Relaxed point defects in Pd4S (P-421c)

Each is one defect in a periodic cell, named by the atoms that it adds and removes. Nearby atoms may have rearranged, and its site needn't be the most stable one. Unless it was free, the lattice is the bulk crystal's, which may come from another functional.

One Pd vacancy (Pd63S16), relaxed in r2SCAN:
79
Lattice="0 0 11.234 0 -10.3008 -5.617 10.3008 0 5.617" pbc="T T T"
Pd 3.785 -9.555 -1.897
Pd 1.374 -5.906 -1.914
Pd 1.213 -8.505 -0.987
Pd 6.371 -8.501 -0.877
Pd 3.956 -6.968 -0.89
Pd 1.195 -3.339 -0.879
S 0.017 -10.291 -0.02
S 0.006 -5.162 0.005
S 5.16 -5.166 0.01
Pd 3.342 -9.114 0.901
Pd 8.576 -9.119 0.922
Pd 1.809 -6.373 0.888
Pd 6.969 -6.352 0.901
Pd 3.343 -3.973 0.891
Pd 1.805 -1.174 0.909
Pd 0.762 -8.928 1.902
Pd 5.941 -8.938 1.921
Pd 4.391 -6.552 1.926
Pd 9.539 -6.563 1.931
Pd 0.768 -3.794 1.928
Pd 5.911 -3.776 1.931
Pd 4.368 -1.377 1.929
S 7.752 -7.751 2.825
S 2.572 -7.739 2.809
S 2.572 -2.591 2.813
Pd 8.959 -9.556 3.691
Pd 3.749 -9.536 3.736
Pd 1.379 -5.953 3.721
Pd 6.533 -5.931 3.699
Pd 3.769 -4.399 3.7
Pd 8.925 -4.401 3.69
Pd 1.378 -0.782 3.695
Pd 6.528 -0.777 3.691
Pd 6.345 -8.507 4.728
Pd 3.955 -6.971 4.741
Pd 9.119 -6.978 4.741
Pd 1.186 -3.364 4.731
Pd 6.353 -3.351 4.737
Pd 3.958 -1.826 4.744
Pd 9.101 -1.831 4.731
Pd 1.145 -8.521 4.789
S 5.102 -10.285 5.645
S 0.007 -5.179 5.642
S 5.153 -5.162 5.622
S 5.154 -0.006 5.625
S 10.298 -0.045 5.62
Pd 8.484 -9.115 6.502
Pd 1.791 -6.429 6.531
Pd 6.964 -6.363 6.506
Pd 3.335 -3.971 6.508
Pd 8.492 -3.975 6.504
Pd 1.811 -1.207 6.506
Pd 6.97 -1.198 6.505
Pd 3.25 -9.069 6.573
Pd 5.895 -8.931 7.538
Pd 4.388 -6.524 7.549
Pd 0.762 -3.791 7.538
Pd 5.918 -3.773 7.542
Pd 9.548 -1.408 7.532
Pd 9.536 -6.538 7.553
Pd 4.386 -1.379 7.557
S 2.587 -7.727 8.43
S 7.725 -7.744 8.428
S 2.571 -2.582 8.428
S 7.725 -2.574 8.435
Pd 8.923 -9.553 9.319
Pd 6.531 -5.921 9.318
Pd 3.771 -4.386 9.316
Pd 8.916 -4.392 9.315
Pd 1.361 -0.763 9.311
Pd 6.535 -0.771 9.32
Pd 9.091 -6.97 10.359
Pd 6.338 -3.344 10.355
Pd 3.938 -1.815 10.359
Pd 9.108 -1.818 10.354
Pd 8.489 -3.956 12.115
Pd 6.941 -1.197 12.117
Pd 9.529 -1.386 13.15
S 7.727 -2.586 14.035

One S vacancy (Pd64S15), relaxed in r2SCAN:
79
Lattice="0 0 11.234 0 -10.3008 -5.617 10.3008 0 5.617" pbc="T T T"
Pd 0.767 -8.941 -3.689
S 2.555 -7.728 -2.816
Pd 3.762 -9.524 -1.918
Pd 1.37 -5.912 -1.913
Pd 1.2 -8.493 -0.854
Pd 6.368 -8.485 -0.88
Pd 3.953 -6.957 -0.877
Pd 1.174 -3.316 -0.878
S 5.142 -10.299 -0.002
S 5.15 -5.15 0.023
Pd 8.618 -9.18 0.807
Pd 1.683 -1.121 0.807
Pd 3.341 -9.099 0.906
Pd 1.808 -6.358 0.903
Pd 6.97 -6.341 0.879
Pd 3.331 -3.96 0.879
Pd 5.952 -8.936 1.912
Pd 4.377 -6.555 1.945
Pd 9.548 -6.528 1.905
Pd 0.753 -3.773 1.905
Pd 5.924 -3.746 1.945
Pd 4.349 -1.365 1.912
Pd 0.759 -8.935 1.971
S 7.761 -7.753 2.743
S 2.54 -2.548 2.743
S 2.548 -7.761 2.874
S 7.753 -2.54 2.874
Pd 8.935 -9.542 3.646
Pd 1.366 -0.759 3.646
Pd 3.773 -9.548 3.712
Pd 1.365 -5.952 3.705
Pd 6.555 -5.924 3.672
Pd 3.746 -4.377 3.672
Pd 8.936 -4.349 3.705
Pd 6.528 -0.753 3.712
Pd 6.358 -8.492 4.714
Pd 3.96 -6.97 4.738
Pd 9.099 -6.96 4.711
Pd 1.201 -3.341 4.711
Pd 6.341 -3.331 4.738
Pd 3.942 -1.808 4.714
Pd 1.121 -8.618 4.81
Pd 9.18 -1.683 4.81
S 5.15 -5.15 5.594
S 10.299 -5.158 5.619
S 0.001 -5.142 5.619
S 0 0 5.617
Pd 3.316 -9.127 6.495
Pd 8.493 -9.101 6.471
Pd 1.816 -6.368 6.497
Pd 6.957 -6.348 6.494
Pd 3.344 -3.953 6.494
Pd 8.485 -3.933 6.497
Pd 1.808 -1.2 6.471
Pd 6.984 -1.174 6.495
Pd 5.912 -8.931 7.53
Pd 9.524 -6.539 7.535
Pd 0.777 -3.762 7.535
Pd 4.389 -1.37 7.53
Pd 9.534 -1.36 7.545
Pd 4.385 -6.54 7.552
Pd 5.916 -3.761 7.552
S 7.728 -7.746 8.433
S 2.573 -2.555 8.433
S 7.746 -2.573 8.418
Pd 8.941 -9.534 9.306
Pd 6.54 -5.916 9.299
Pd 3.761 -4.385 9.299
Pd 8.931 -4.389 9.321
Pd 1.36 -0.767 9.306
Pd 6.539 -0.777 9.316
Pd 9.127 -6.984 10.356
Pd 6.348 -3.344 10.357
Pd 3.933 -1.816 10.354
Pd 9.101 -1.808 10.38
S 5.158 -0.001 11.232
Pd 8.492 -3.942 12.137
Pd 6.96 -1.201 12.14
Pd 9.542 -1.366 13.205
